Relaxed crystal structures

Y2Cu2Pb (Cmmm), relaxed in r2SCAN:
{"group": "Cmmm", "cell": {"a": 4.317, "b": 13.837, "c": 3.654}, "sites": [["Y", "4i", 0, 0.1346, 0], ["Cu", "4j", 0, 0.295, 0.5], ["Pb", "2c", 0.5, 0, 0.5]]}

Y2Cu2Pb (P4/mbm), relaxed in r2SCAN:
{"group": "P4/mbm", "cell": {"a": 7.553, "c": 3.786}, "sites": [["Y", "4h", 0.1706, 0.6706, 0.5], ["Cu", "4g", 0.3828, 0.8828, 0], ["Pb", "2a", 0, 0, 0]]}

Dy2Cu2Sn (P4/mbm), relaxed in r2SCAN:
{"group": "P4/mbm", "cell": {"a": 7.382, "c": 3.79}, "sites": [["Dy", "4g", 0.1724, 0.6724, 0], ["Cu", "4h", 0.3802, 0.8802, 0.5], ["Sn", "2b", 0, 0, 0.5]]}

Sm2Cu2Tl (Cmmm), relaxed in r2SCAN:
{"group": "Cmmm", "cell": {"a": 4.292, "b": 14.152, "c": 3.695}, "sites": [["Sm", "4i", 0, 0.1339, 0], ["Cu", "4j", 0, 0.296, 0.5], ["Tl", "2c", 0.5, 0, 0.5]]}

Sm2Cu2Tl (P4/mbm), relaxed in r2SCAN:
{"group": "P4/mbm", "cell": {"a": 7.667, "c": 3.779}, "sites": [["Sm", "4h", 0.1751, 0.6751, 0.5], ["Cu", "4g", 0.384, 0.884, 0], ["Tl", "2a", 0, 0, 0]]}

Dy2Cu2Sn (Cmmm), relaxed in r2SCAN:
{"group": "Cmmm", "cell": {"a": 4.279, "b": 13.594, "c": 3.598}, "sites": [["Dy", "4i", 0, 0.1324, 0], ["Cu", "4j", 0, 0.2978, 0.5], ["Sn", "2c", 0.5, 0, 0.5]]}
